Relaxed structures from a DFT study of cyclo[CCCHCHCH] adsorbed on Si-terminated Mo3Si(110)

They can include metastable forms and reference structures, such as a clean host or a free molecule. Learned potentials proposed many of the starting structures, and made any amorphous part.

A slab (C5H3Mo48Si24), relaxed in rev-vdW-DF2 with the first 32 atoms held:
80
Lattice="11.9807 0 0 -3.9936 11.2955 0 0 0 25" pbc="T T F"
Si 5.99 0 6
Si 9.984 1.412 6
Si 1.997 2.824 6
Si 5.99 4.236 6
Si -1.997 5.648 6
Si 1.997 7.06 6
Si 5.99 8.472 6
Si -1.997 9.884 6
Mo 0.499 0.706 6.865
Mo 3.494 0.706 6.865
Mo -0.499 3.53 6.865
Mo 8.486 3.53 6.865
Mo 4.493 6.354 6.865
Mo 7.488 6.354 6.865
Mo 0.499 9.178 6.865
Mo 3.494 9.178 6.865
Mo 7.987 0.706 7.729
Mo 5.99 2.118 7.729
Mo 3.994 3.53 7.729
Mo 1.997 4.942 7.729
Mo 0 6.354 7.729
Mo -1.997 7.766 7.729
Mo 7.987 9.178 7.729
Mo 5.99 10.589 7.729
Mo 1.498 2.118 8.594
Mo 10.483 2.118 8.594
Mo 6.489 4.942 8.594
Mo 9.485 4.942 8.594
Mo 2.496 7.766 8.594
Mo 5.491 7.766 8.594
Mo -1.498 10.589 8.594
Mo 1.498 10.589 8.594
Si 0.01 0.014 9.44
Si 3.989 1.398 9.418
Si 7.992 2.838 9.418
Si -0.01 4.222 9.44
Si 4.003 5.656 9.431
Si 7.979 7.041 9.445
Si 0.009 8.49 9.444
Si 3.984 9.875 9.431
Mo 9.424 0.635 10.319
Mo 6.553 0.793 10.333
Mo 5.427 3.443 10.333
Mo 2.557 3.601 10.319
Mo 1.428 6.277 10.317
Mo -1.445 6.436 10.321
Mo -2.549 9.095 10.321
Mo 6.559 9.255 10.317
Mo 2 0.713 11.169
Mo 0 2.118 11.159
Mo 9.981 3.522 11.169
Mo 7.971 4.913 11.17
Mo 5.987 6.357 11.166
Mo 3.993 7.766 11.151
Mo 1.999 9.174 11.166
Mo 0.015 10.618 11.17
Mo 4.397 2.052 12.141
Mo 7.584 2.183 12.142
Mo 0.447 4.885 12.108
Mo 3.508 5.047 12.071
Mo 8.447 7.699 12.108
Mo -0.46 7.832 12.108
Mo 4.479 10.484 12.071
Mo 7.54 10.647 12.108
Si 6.084 0.031 12.695
Si 9.964 1.332 12.698
Si 2.017 2.904 12.698
Si 5.896 4.205 12.696
Si -1.96 5.71 12.69
Si 1.935 7.005 12.69
Si 6.052 8.527 12.69
Si -2.034 9.822 12.69
C 6.429 1.513 13.943
C 5.549 2.723 13.943
C 6.638 1.175 15.315
C 5.329 3.055 15.315
H 7.158 0.281 15.661
H 4.807 3.947 15.661
C 5.981 2.113 16.124
H 5.976 2.11 17.213

A slab (C5H3Mo48Si24), relaxed in rev-vdW-DF2 with the first 32 atoms held:
80
Lattice="11.9807 0 0 -3.9936 11.2955 0 0 0 25" pbc="T T F"
Si 5.99 0 6
Si 9.984 1.412 6
Si 1.997 2.824 6
Si 5.99 4.236 6
Si -1.997 5.648 6
Si 1.997 7.06 6
Si 5.99 8.472 6
Si -1.997 9.884 6
Mo 0.499 0.706 6.865
Mo 3.494 0.706 6.865
Mo -0.499 3.53 6.865
Mo 8.486 3.53 6.865
Mo 4.493 6.354 6.865
Mo 7.488 6.354 6.865
Mo 0.499 9.178 6.865
Mo 3.494 9.178 6.865
Mo 7.987 0.706 7.729
Mo 5.99 2.118 7.729
Mo 3.994 3.53 7.729
Mo 1.997 4.942 7.729
Mo 0 6.354 7.729
Mo -1.997 7.766 7.729
Mo 7.987 9.178 7.729
Mo 5.99 10.589 7.729
Mo 1.498 2.118 8.594
Mo 10.483 2.118 8.594
Mo 6.489 4.942 8.594
Mo 9.485 4.942 8.594
Mo 2.496 7.766 8.594
Mo 5.491 7.766 8.594
Mo -1.498 10.589 8.594
Mo 1.498 10.589 8.594
Si 0.009 0.013 9.437
Si 3.987 1.41 9.419
Si 7.99 2.842 9.443
Si -0.003 4.218 9.443
Si 4 5.65 9.419
Si 7.979 7.046 9.437
Si 0.005 8.484 9.439
Si 3.988 9.871 9.439
Mo 9.432 0.624 10.32
Mo 6.548 0.784 10.315
Mo 5.433 3.432 10.349
Mo 2.554 3.627 10.349
Mo 1.44 6.276 10.315
Mo -1.444 6.436 10.32
Mo -2.557 9.089 10.318
Mo 6.551 9.266 10.318
Mo 1.988 0.705 11.141
Mo 5.998 6.355 11.141
Mo -0.014 2.105 11.178
Mo 9.984 3.53 11.165
Mo 8.001 4.955 11.178
Mo 3.992 7.766 11.159
Mo 1.997 9.178 11.153
Mo 0.002 10.588 11.159
Mo 4.351 1.921 12.099
Mo 7.535 2.173 12.101
Mo 0.452 4.887 12.101
Mo 3.636 5.138 12.099
Mo 8.44 7.702 12.111
Mo -0.453 7.831 12.106
Mo 4.447 10.524 12.106
Mo 7.534 10.653 12.111
Si 6.04 0.053 12.701
Si 9.923 1.341 12.695
Si 2.007 2.886 12.698
Si 5.98 4.174 12.698
Si -1.936 5.719 12.695
Si 1.947 7.007 12.701
Si 6.039 8.533 12.682
Si -2.045 9.822 12.682
C 3.554 2.919 13.922
C 4.434 4.141 13.922
C 3.309 2.614 15.29
C 4.677 4.447 15.29
H 2.64 1.826 15.638
H 5.346 5.236 15.639
C 3.992 3.531 16.103
H 3.991 3.532 17.192

A slab (C5H3Mo48Si24), relaxed in rev-vdW-DF2 with the first 32 atoms held:
80
Lattice="11.9807 0 0 -3.9936 11.2955 0 0 0 25" pbc="T T F"
Si 5.99 0 6
Si 9.984 1.412 6
Si 1.997 2.824 6
Si 5.99 4.236 6
Si -1.997 5.648 6
Si 1.997 7.06 6
Si 5.99 8.472 6
Si -1.997 9.884 6
Mo 0.499 0.706 6.865
Mo 3.494 0.706 6.865
Mo -0.499 3.53 6.865
Mo 8.486 3.53 6.865
Mo 4.493 6.354 6.865
Mo 7.488 6.354 6.865
Mo 0.499 9.178 6.865
Mo 3.494 9.178 6.865
Mo 7.987 0.706 7.729
Mo 5.99 2.118 7.729
Mo 3.994 3.53 7.729
Mo 1.997 4.942 7.729
Mo 0 6.354 7.729
Mo -1.997 7.766 7.729
Mo 7.987 9.178 7.729
Mo 5.99 10.589 7.729
Mo 1.498 2.118 8.594
Mo 10.483 2.118 8.594
Mo 6.489 4.942 8.594
Mo 9.485 4.942 8.594
Mo 2.496 7.766 8.594
Mo 5.491 7.766 8.594
Mo -1.498 10.589 8.594
Mo 1.498 10.589 8.594
Si 0.008 0.014 9.437
Si 3.987 1.41 9.419
Si 7.99 2.842 9.443
Si -0.003 4.218 9.443
Si 4 5.65 9.419
Si 7.979 7.046 9.437
Si 0.005 8.485 9.439
Si 3.988 9.871 9.439
Mo 9.431 0.624 10.32
Mo 6.547 0.784 10.315
Mo 2.554 3.627 10.348
Mo 1.439 6.276 10.315
Mo -1.444 6.436 10.32
Mo -2.557 9.09 10.318
Mo 6.55 9.266 10.318
Mo 5.433 3.433 10.35
Mo 1.989 0.705 11.142
Mo 5.999 6.356 11.141
Mo -0.014 2.105 11.178
Mo 9.984 3.53 11.165
Mo 8.001 4.955 11.178
Mo 3.992 7.767 11.159
Mo 1.997 9.178 11.153
Mo 0.002 10.589 11.16
Mo 4.35 1.92 12.1
Mo 7.535 2.174 12.101
Mo 0.452 4.887 12.101
Mo 3.634 5.139 12.097
Mo 8.44 7.703 12.111
Mo -0.453 7.831 12.106
Mo 4.446 10.525 12.106
Mo 7.533 10.653 12.111
Si 6.04 0.054 12.701
Si 9.923 1.342 12.695
Si 2.008 2.887 12.697
Si 5.98 4.176 12.7
Si -1.936 5.719 12.695
Si 1.947 7.008 12.701
Si 6.038 8.534 12.683
Si -2.045 9.822 12.683
C 3.559 2.922 13.92
C 4.433 4.148 13.921
C 3.295 2.631 15.289
C 4.652 4.472 15.289
H 2.626 1.843 15.635
H 5.31 5.269 15.638
C 3.959 3.563 16.102
H 3.939 3.577 17.191

A slab (C5H3Mo48Si24), relaxed in rev-vdW-DF2 with the first 32 atoms held:
80
Lattice="11.9807 0 0 -3.9936 11.2955 0 0 0 25" pbc="T T F"
Si 5.99 0 6
Si 9.984 1.412 6
Si 1.997 2.824 6
Si 5.99 4.236 6
Si -1.997 5.648 6
Si 1.997 7.06 6
Si 5.99 8.472 6
Si -1.997 9.884 6
Mo 0.499 0.706 6.865
Mo 3.494 0.706 6.865
Mo -0.499 3.53 6.865
Mo 8.486 3.53 6.865
Mo 4.493 6.354 6.865
Mo 7.488 6.354 6.865
Mo 0.499 9.178 6.865
Mo 3.494 9.178 6.865
Mo 7.987 0.706 7.729
Mo 5.99 2.118 7.729
Mo 3.994 3.53 7.729
Mo 1.997 4.942 7.729
Mo 0 6.354 7.729
Mo -1.997 7.766 7.729
Mo 7.987 9.178 7.729
Mo 5.99 10.589 7.729
Mo 1.498 2.118 8.594
Mo 10.483 2.118 8.594
Mo 6.489 4.942 8.594
Mo 9.485 4.942 8.594
Mo 2.496 7.766 8.594
Mo 5.491 7.766 8.594
Mo -1.498 10.589 8.594
Mo 1.498 10.589 8.594
Si 3.983 1.409 9.412
Si 8.007 2.84 9.438
Si -0.028 4.224 9.449
Si 3.998 5.642 9.41
Si 0.006 8.482 9.427
Si 4.01 9.864 9.44
Si 7.988 11.291 9.434
Si 7.973 7.046 9.454
Mo 9.469 0.604 10.317
Mo 6.561 0.803 10.305
Mo 5.432 3.441 10.317
Mo 2.548 3.61 10.318
Mo 1.436 6.26 10.304
Mo -1.5 6.478 10.332
Mo -2.58 9.088 10.289
Mo 6.628 9.211 10.418
Mo 5.973 6.312 11.122
Mo 3.935 7.717 11.107
Mo 1.999 9.188 11.142
Mo 0.038 10.631 11.115
Mo 1.996 0.725 11.154
Mo -0.01 2.11 11.185
Mo 9.981 3.519 11.177
Mo 7.981 4.949 11.183
Mo -0.408 7.858 12.05
Mo 4.443 2.056 12.087
Mo 7.543 2.176 12.114
Mo 0.445 4.876 12.108
Mo 3.533 5 12.108
Mo 4.403 10.531 12.062
Mo 7.642 10.654 12.263
Si -1.897 9.856 12.556
Si 6.029 0.085 12.68
Si 9.935 1.308 12.714
Si 2.04 2.898 12.696
Si 5.942 4.168 12.688
Si -1.915 5.714 12.696
Si 1.946 6.981 12.683
Mo 8.519 7.757 12.685
Si 5.682 8.469 12.678
C 6.809 8.262 14.095
C 7.768 9.365 14.075
C 7.406 7.087 14.647
H 6.94 6.108 14.742
C -3.044 8.806 14.741
H -2.149 9.358 15.034
C 8.725 7.431 15.053
H 9.433 6.779 15.561

A slab (C5H3Mo48Si24), relaxed in rev-vdW-DF2 with the first 32 atoms held:
80
Lattice="11.9807 0 0 -3.9936 11.2955 0 0 0 25" pbc="T T F"
Si 5.99 0 6
Si 9.984 1.412 6
Si 1.997 2.824 6
Si 5.99 4.236 6
Si -1.997 5.648 6
Si 1.997 7.06 6
Si 5.99 8.472 6
Si -1.997 9.884 6
Mo 0.499 0.706 6.865
Mo 3.494 0.706 6.865
Mo -0.499 3.53 6.865
Mo 8.486 3.53 6.865
Mo 4.493 6.354 6.865
Mo 7.488 6.354 6.865
Mo 0.499 9.178 6.865
Mo 3.494 9.178 6.865
Mo 7.987 0.706 7.729
Mo 5.99 2.118 7.729
Mo 3.994 3.53 7.729
Mo 1.997 4.942 7.729
Mo 0 6.354 7.729
Mo -1.997 7.766 7.729
Mo 7.987 9.178 7.729
Mo 5.99 10.589 7.729
Mo 1.498 2.118 8.594
Mo 10.483 2.118 8.594
Mo 6.489 4.942 8.594
Mo 9.485 4.942 8.594
Mo 2.496 7.766 8.594
Mo 5.491 7.766 8.594
Mo -1.498 10.589 8.594
Mo 1.498 10.589 8.594
Si 0.003 0.018 9.443
Si 3.99 1.394 9.443
Si 7.994 2.826 9.419
Si -0.008 4.222 9.437
Si 3.999 5.661 9.439
Si 7.982 7.047 9.439
Si 0.009 8.485 9.437
Si 3.988 9.882 9.419
Mo 6.548 0.803 10.348
Mo 5.433 3.452 10.315
Mo 2.549 3.612 10.32
Mo 1.437 6.266 10.318
Mo -1.437 6.442 10.318
Mo -2.549 9.096 10.32
Mo 6.548 9.256 10.315
Mo 9.427 0.609 10.35
Mo 9.992 3.532 11.141
Mo 1.989 9.176 11.142
Mo 1.997 0.706 11.165
Mo 0.014 2.131 11.178
Mo 7.985 4.943 11.159
Mo 5.99 6.354 11.153
Mo 3.995 7.765 11.159
Mo -0.014 10.577 11.178
Mo 4.446 2.063 12.102
Mo 7.628 2.314 12.098
Mo 0.453 4.879 12.111
Mo 3.54 5.007 12.106
Mo 8.44 7.701 12.106
Mo -0.453 7.829 12.111
Mo 4.351 10.391 12.099
Mo 7.535 10.645 12.1
Si 6.002 0.063 12.697
Si 9.974 1.352 12.699
Si 2.058 2.895 12.695
Si 5.941 4.183 12.701
Si -1.949 5.709 12.683
Si 1.949 6.998 12.683
Si 6.04 8.525 12.701
Si -2.058 9.813 12.695
C 7.555 0.096 13.92
C 8.43 1.322 13.921
C 8.65 1.644 15.29
C 3.297 11.101 15.288
H 9.309 2.439 15.639
H 2.626 10.313 15.632
C 7.956 0.734 16.102
H 7.936 0.747 17.191
